Relaxed structures from a DFT study of a Si dangling bond (backed by three Si) near the interface of Si2N2O on Si(001)

They can include metastable forms and reference structures, such as a clean host or a free molecule. Learned potentials proposed many of the starting structures, and made any amorphous part.

A reaction's end (H10N50O25Si161), relaxed in HSE06:
246
Lattice="11.5491 0 0 0 11.5491 0 -0.0578 0.2343 28.0609" pbc="T T T"
O 7.299 7.5 0.077
N 11.341 0.217 0.173
N 3.52 3.297 0.385
Si 9.51 3.954 0.72
Si 6.553 11.504 0.675
Si 1.394 0.305 0.907
Si 5.109 3.692 0.948
Si 5.854 7.648 0.862
Si 1.33 7.749 0.886
Si 9.714 0.123 0.99
Si 2.097 4.002 1.147
Si 10.418 7.883 1.073
Si 1.888 9.784 2.043
Si 5.831 1.813 2.128
Si 9.601 5.902 2.1
Si 5.957 9.662 2.099
Si 9.549 2.094 2.244
Si 5.568 5.724 2.191
Si 9.751 9.742 2.332
Si 1.678 2.07 2.417
Si 1.9 5.975 2.356
Si 3.892 9.766 3.38
Si 3.814 1.922 3.49
Si 7.623 5.832 3.457
Si 7.646 2.009 3.595
Si 11.461 5.788 3.603
Si 7.763 9.647 3.598
Si 0.107 9.765 3.65
Si 11.369 2.054 3.75
Si 3.806 5.944 3.688
Si 3.824 0.054 4.891
Si 7.694 0.059 4.927
Si 3.826 3.893 4.865
Si 7.667 3.954 4.903
Si 7.674 7.72 4.923
Si 11.529 7.774 4.928
Si 3.859 7.908 4.918
Si 11.523 0.096 5.033
Si 11.473 3.961 5.054
Si 5.735 3.951 6.25
Si 1.932 0.092 6.312
Si 5.751 0.081 6.264
Si 9.58 0.058 6.342
Si 1.926 3.909 6.273
Si 9.538 3.949 6.341
Si 1.921 7.799 6.279
Si 5.76 7.813 6.306
Si 9.598 7.76 6.304
Si 5.752 2.027 7.615
Si 1.939 5.84 7.616
Si 5.731 5.853 7.641
Si 1.922 2.017 7.661
Si 9.578 2.008 7.67
Si 9.583 5.851 7.695
Si 1.896 9.712 7.661
Si 5.759 9.738 7.665
Si 9.574 9.687 7.689
Si 3.844 2.041 9.003
Si 7.652 2.019 9.015
Si 11.527 2.015 8.999
Si 0.009 5.812 8.984
Si 3.82 5.829 9.019
Si 7.645 5.844 9.03
Si 3.827 9.729 9.022
Si 11.527 9.703 9.023
Si 7.654 9.733 9.055
Si 0.004 7.733 10.322
Si 3.823 7.768 10.332
Si -0.021 0.106 10.363
Si 3.834 0.14 10.367
Si 7.656 0.131 10.407
Si -0.007 3.911 10.4
Si 3.814 3.92 10.424
Si 7.658 3.913 10.416
Si 7.641 7.776 10.358
Si 9.612 7.739 11.633
Si 9.611 0.117 11.725
Si 1.909 0.176 11.722
Si 5.718 7.739 11.707
Si 1.915 7.769 11.693
Si 5.724 0.141 11.772
Si 1.89 3.909 11.819
Si 5.732 3.893 11.795
Si 9.61 3.904 11.764
Si 9.624 9.665 12.943
Si 1.904 9.753 12.95
Si 5.694 9.689 12.985
Si 5.744 5.831 13.113
Si 1.919 5.884 13.115
Si 9.572 5.871 13.056
Si 9.655 1.991 13.176
Si 1.886 2.005 13.261
Si 5.717 2.02 13.255
Si 7.667 9.555 14.2
Si 3.771 9.707 14.335
Si -0.001 9.836 14.275
Si 11.49 6.004 14.387
Si 7.732 1.95 14.524
Si 3.849 5.812 14.506
Si 7.674 5.791 14.463
Si 3.785 1.992 14.706
Si 11.514 2.047 14.69
Si 7.657 11.377 15.59
Si 3.771 7.815 15.717
Si 7.597 7.764 15.725
Si -0.024 8.01 15.665
Si -0.004 4.2 15.842
Si 7.814 3.903 15.893
Si 3.794 11.445 15.907
Si 11.437 11.498 15.94
Si 3.805 4.011 16.076
Si 9.551 8.238 16.904
Si 5.844 10.693 16.891
Si 1.85 7.873 17.082
Si 5.65 8.181 17.051
Si 5.894 3.67 17.221
Si 9.363 11.127 17.163
Si 9.727 4.436 17.305
Si 1.798 4.65 17.316
Si 1.828 11.103 17.259
O 9.289 1.007 18.006
N 1.688 6.309 18.019
N 1.901 9.449 17.984
N 9.101 9.601 18.046
N 6.084 2.195 18.252
H 10.047 3.366 18.269
O 5.326 7.259 18.41
O 1.499 3.494 18.462
Si 9.768 6.596 18.452
N 1.938 0.654 18.604
N 6.307 4.689 18.616
Si 6.153 0.498 18.722
N 8.263 7.17 19.083
Si 1.731 2.205 19.405
Si 5.503 5.976 19.41
Si 8.846 1.457 19.486
Si 6.641 3.26 19.496
Si 8.3 8.863 19.471
N 11.023 7.046 19.631
N 4.856 11.215 19.597
Si 3.316 0.344 19.71
Si 1.119 6.556 19.673
Si 1.66 9.458 19.69
N 7.491 0.483 19.873
H 7.904 6.689 19.901
O 6.817 9.4 19.929
N 3.372 2.054 19.955
N 8.242 3.017 19.955
N 4.114 5.134 19.989
O 0.086 9.653 20.046
N 2.107 7.91 20.335
O 10.114 1.169 20.449
N 2.529 10.63 20.616
Si 4.122 3.415 20.651
Si 10.845 8.394 20.712
Si 5.512 10.024 20.749
O 5.712 3.116 20.833
N 1.352 5.303 20.758
O 6.268 6.485 20.811
N 0.804 2.484 20.909
N 9.231 8.802 20.934
Si 3.001 5.473 21.232
N 4.726 8.601 21.433
Si 7.485 0.345 21.591
Si 10.845 2.075 21.583
Si 8.428 3.262 21.669
O 10.037 3.498 21.771
Si 1.352 3.884 21.764
Si 3.074 8.136 21.801
N 3.068 3.88 21.87
N 6.013 11.155 21.986
H 7.69 4.437 22.112
Si 5.906 7.455 22.091
O 11.5 8.147 22.18
Si 2.413 10.784 22.292
N 8.698 10.983 22.346
N 8.034 1.774 22.482
N 3.061 6.585 22.502
Si 8.683 9.299 22.474
N 7.166 8.482 22.73
O 1.081 11.463 22.842
O 3.603 11.716 22.769
N 2.562 9.253 22.984
Si 5.128 0.344 23.228
N 10.746 1.436 23.207
Si 9.139 0.728 23.4
N 5.13 2.053 23.396
H 5.995 2.571 23.416
N 0.78 4.229 23.371
N 5.383 6.382 23.441
H 6.772 8.832 23.603
Si 11.083 8.055 23.74
Si 0.81 1.122 23.892
O 7.936 6.059 23.859
N 9.737 9.131 23.908
N 2.159 2.186 23.983
Si 3.781 5.977 23.973
N 10.511 6.49 23.981
Si 3.817 2.623 24.308
Si 11.281 5.051 24.337
N 3.478 4.339 24.457
Si 6.516 5.992 24.607
Si 2.15 9.329 24.64
Si 1.846 3.783 24.742
Si 9.18 5.93 24.839
N 0.872 8.144 24.827
N 5.441 11.372 24.816
H 1.639 10.632 24.931
N 8.547 11.594 24.912
N 9.857 4.347 25.016
H 5.262 10.427 25.123
O 6.55 4.514 25.267
Si 9.212 10.05 25.272
O 0.554 0.703 25.442
N 3.232 6.813 25.384
N 0.876 5.322 25.687
O 6.396 7.172 25.733
Si 1.536 6.905 25.826
O 3.384 9.322 25.762
N 4.13 2.072 25.97
Si 5.437 0.997 26.06
N 6.883 1.979 26.145
O 8.081 9.201 26.09
O 8.832 6.663 26.246
O 10.412 10.488 26.288
Si 8.272 0.998 26.38
N 9.811 1.752 26.36
N 1.646 3.137 26.384
Si 10.984 0.474 26.548
Si 9.765 3.444 26.454
Si 6.885 3.641 26.616
Si 7.656 7.731 26.587
Si 3.515 7.957 26.647
H 11.016 6.602 26.947
H 11.107 7.334 26.854
Si 2.964 2.378 27.174
Si 0.842 4.348 27.254
N 8.384 3.894 27.38
N 1.959 7.598 27.372
O 5.474 11.686 27.455
O 5.803 4.231 27.617
N 10.794 4.072 27.668
O 4.663 8.048 27.746
O 2.456 0.955 27.834
H 9.793 8.379 27.801
N 8.154 0.3 28.014

A reaction's end (H10N50O25Si161), relaxed in HSE06:
246
Lattice="11.5491 0 0 0 11.5491 0 -0.0578 0.2343 28.0609" pbc="T T T"
O 7.298 7.507 0.076
N 11.339 0.224 0.172
N 3.519 3.304 0.384
Si 9.509 3.96 0.718
Si 6.551 11.51 0.674
Si 1.392 0.312 0.905
Si 5.108 3.699 0.946
Si 5.852 7.655 0.86
Si 1.328 7.756 0.884
Si 9.713 0.129 0.988
Si 2.096 4.009 1.146
Si 10.416 7.89 1.071
Si 1.886 9.791 2.042
Si 5.829 1.82 2.127
Si 9.6 5.908 2.098
Si 5.956 9.669 2.098
Si 9.547 2.101 2.243
Si 5.566 5.731 2.189
Si 9.749 9.748 2.331
Si 1.677 2.077 2.415
Si 1.898 5.981 2.355
Si 3.891 9.773 3.378
Si 3.812 1.929 3.489
Si 7.622 5.838 3.456
Si 7.644 2.016 3.594
Si 11.459 5.795 3.602
Si 7.761 9.654 3.597
Si 0.105 9.772 3.649
Si 11.367 2.061 3.749
Si 3.804 5.95 3.687
Si 3.823 0.061 4.889
Si 7.693 0.066 4.925
Si 3.825 3.9 4.864
Si 7.665 3.961 4.902
Si 7.672 7.727 4.922
Si 11.528 7.781 4.927
Si 3.858 7.915 4.916
Si 11.521 0.103 5.031
Si 11.471 3.968 5.052
Si 5.734 3.958 6.248
Si 1.93 0.098 6.31
Si 5.749 0.088 6.262
Si 9.578 0.065 6.34
Si 1.925 3.916 6.272
Si 9.536 3.956 6.34
Si 1.92 7.805 6.278
Si 5.758 7.82 6.304
Si 9.596 7.767 6.303
Si 5.751 2.034 7.613
Si 1.937 5.846 7.614
Si 5.729 5.859 7.639
Si 1.921 2.024 7.66
Si 9.576 2.015 7.668
Si 9.582 5.858 7.694
Si 1.895 9.719 7.66
Si 5.757 9.745 7.664
Si 9.573 9.694 7.688
Si 3.843 2.048 9.001
Si 7.65 2.026 9.013
Si 11.525 2.022 8.997
Si 0.008 5.819 8.982
Si 3.818 5.836 9.017
Si 7.644 5.851 9.029
Si 3.825 9.736 9.021
Si 11.526 9.71 9.022
Si 7.652 9.74 9.054
Si 0.002 7.74 10.32
Si 3.822 7.775 10.331
Si -0.022 0.113 10.362
Si 3.832 0.147 10.366
Si 7.654 0.138 10.406
Si -0.009 3.918 10.399
Si 3.813 3.926 10.423
Si 7.657 3.92 10.414
Si 7.639 7.783 10.357
Si 9.61 7.746 11.632
Si 9.609 0.124 11.724
Si 1.908 0.183 11.72
Si 5.716 7.746 11.706
Si 1.914 7.776 11.692
Si 5.723 0.148 11.771
Si 1.889 3.916 11.817
Si 5.73 3.9 11.794
Si 9.608 3.911 11.763
Si 9.623 9.672 12.942
Si 1.903 9.76 12.948
Si 5.692 9.696 12.983
Si 5.743 5.837 13.111
Si 1.917 5.891 13.113
Si 9.571 5.878 13.055
Si 9.653 1.997 13.175
Si 1.884 2.012 13.259
Si 5.716 2.027 13.254
Si 7.666 9.562 14.198
Si 3.769 9.713 14.333
Si -0.003 9.843 14.274
Si 11.488 6.011 14.386
Si 7.73 1.957 14.522
Si 3.848 5.819 14.504
Si 7.672 5.798 14.462
Si 3.784 1.998 14.704
Si 11.512 2.053 14.689
Si 7.656 11.384 15.589
Si 3.77 7.821 15.715
Si 7.595 7.771 15.723
Si -0.026 8.017 15.663
Si -0.005 4.207 15.841
Si 7.812 3.909 15.892
Si 3.792 11.452 15.905
Si 11.436 11.505 15.938
Si 3.804 4.018 16.074
Si 9.549 8.244 16.903
Si 5.843 10.701 16.889
Si 5.649 8.188 17.05
Si 1.848 7.88 17.081
Si 5.892 3.676 17.219
Si 9.362 11.133 17.161
Si 9.726 4.443 17.304
Si 1.796 4.656 17.315
Si 1.826 11.11 17.257
O 9.288 1.013 18.004
N 1.686 6.316 18.017
N 1.9 9.456 17.983
N 9.1 9.607 18.044
N 6.083 2.201 18.25
H 10.046 3.372 18.268
O 5.324 7.266 18.409
O 1.498 3.501 18.461
Si 9.767 6.603 18.451
N 1.936 0.661 18.602
N 6.306 4.696 18.614
Si 6.152 0.505 18.721
N 8.262 7.177 19.081
Si 1.73 2.212 19.404
Si 5.501 5.983 19.409
Si 8.845 1.464 19.485
Si 6.64 3.266 19.494
Si 8.299 8.87 19.47
N 11.021 7.053 19.629
N 4.855 11.222 19.595
Si 3.314 0.351 19.709
Si 1.117 6.562 19.671
Si 1.658 9.464 19.689
N 7.49 0.49 19.872
H 7.903 6.696 19.899
O 6.815 9.406 19.928
N 3.371 2.06 19.954
N 8.24 3.023 19.954
N 4.113 5.14 19.988
O 0.085 9.66 20.045
N 2.106 7.917 20.333
O 10.113 1.176 20.447
N 2.528 10.637 20.614
Si 4.121 3.422 20.65
Si 10.843 8.401 20.711
Si 5.511 10.03 20.747
O 5.71 3.123 20.832
N 1.351 5.309 20.757
O 6.266 6.492 20.81
N 0.803 2.491 20.907
N 9.229 8.809 20.932
Si 2.999 5.479 21.23
N 4.724 8.608 21.432
Si 7.484 0.351 21.589
Si 10.844 2.081 21.581
Si 8.427 3.269 21.668
O 10.035 3.504 21.769
Si 1.351 3.89 21.762
Si 3.072 8.143 21.799
N 3.066 3.886 21.868
N 6.011 11.162 21.985
H 7.688 4.444 22.111
Si 5.904 7.462 22.089
O 11.499 8.153 22.179
Si 2.411 10.79 22.291
N 8.697 10.989 22.345
N 8.033 1.781 22.481
N 3.06 6.592 22.5
Si 8.681 9.306 22.473
N 7.164 8.488 22.729
O 1.079 11.469 22.841
O 3.601 11.724 22.767
N 2.561 9.26 22.983
Si 5.126 0.351 23.227
N 10.744 1.442 23.205
Si 9.137 0.735 23.399
N 5.129 2.06 23.395
H 5.994 2.578 23.415
N 0.778 4.236 23.37
N 5.382 6.389 23.44
H 6.77 8.839 23.601
Si 11.082 8.062 23.739
Si 0.808 1.129 23.891
O 7.935 6.066 23.857
N 9.736 9.137 23.907
N 2.157 2.192 23.982
Si 3.78 5.984 23.971
N 10.51 6.497 23.98
Si 3.815 2.63 24.306
Si 11.279 5.058 24.336
N 3.476 4.346 24.456
Si 6.514 5.999 24.606
Si 2.149 9.335 24.638
Si 1.844 3.789 24.741
Si 9.178 5.936 24.838
N 0.871 8.151 24.825
N 5.439 11.379 24.814
H 1.639 10.639 24.93
N 8.546 11.6 24.911
N 9.855 4.354 25.015
H 5.26 10.434 25.122
O 6.549 4.52 25.266
Si 9.211 10.057 25.271
O 0.553 0.71 25.441
N 3.23 6.82 25.383
N 0.874 5.329 25.686
O 6.394 7.178 25.732
Si 1.534 6.912 25.825
O 3.383 9.328 25.761
N 4.128 2.079 25.969
Si 5.436 1.003 26.058
N 6.881 1.985 26.144
O 8.08 9.207 26.089
O 8.832 6.67 26.245
O 10.411 10.495 26.287
Si 8.27 1.005 26.379
N 9.81 1.758 26.358
N 1.644 3.144 26.383
Si 10.983 0.48 26.547
Si 9.764 3.45 26.453
Si 6.884 3.647 26.615
Si 7.655 7.738 26.586
Si 3.514 7.963 26.646
H 11.014 6.612 26.945
H 11.108 7.342 26.853
Si 2.963 2.385 27.173
Si 0.84 4.355 27.252
N 8.382 3.901 27.378
N 1.958 7.605 27.371
O 5.473 11.693 27.454
O 5.801 4.237 27.616
N 10.792 4.078 27.667
O 4.662 8.054 27.744
O 2.455 0.962 27.832
H 9.789 8.387 27.801
N 8.153 0.307 28.013
